Relaxed crystal structures

Pd4CuH2 (I4/m), relaxed in r2SCAN:
{"group": "I4/m", "cell": {"a": 6.195, "c": 4.124}, "sites": [["Cu", "2a", 0, 0, 0], ["Pd", "8h", 0.2103, 0.6111, 0], ["H", "4d", 0, 0.5, 0.25]]}

Pd4CuH2 (C2/m), relaxed in r2SCAN:
{"group": "I2/m", "cell": {"a": 6.245, "b": 3.979, "c": 6.195, "beta": 90.13}, "sites": [["Cu", "2a", 0, 0, 0], ["Pd", "4i", 0.3928, 0, 0.2007], ["Pd", "4i", 0.206, 0, 0.6017], ["H", "4i", 0.3193, 0, 0.9044]]}

Pd4CuH2 (Immm), relaxed in r2SCAN:
{"group": "Immm", "cell": {"a": 2.84, "b": 3.841, "c": 14.152}, "sites": [["Cu", "2a", 0, 0, 0], ["Pd", "4i", 0, 0, 0.1964], ["Pd", "4i", 0, 0, 0.4068], ["H", "4j", 0.5, 0, 0.32]]}
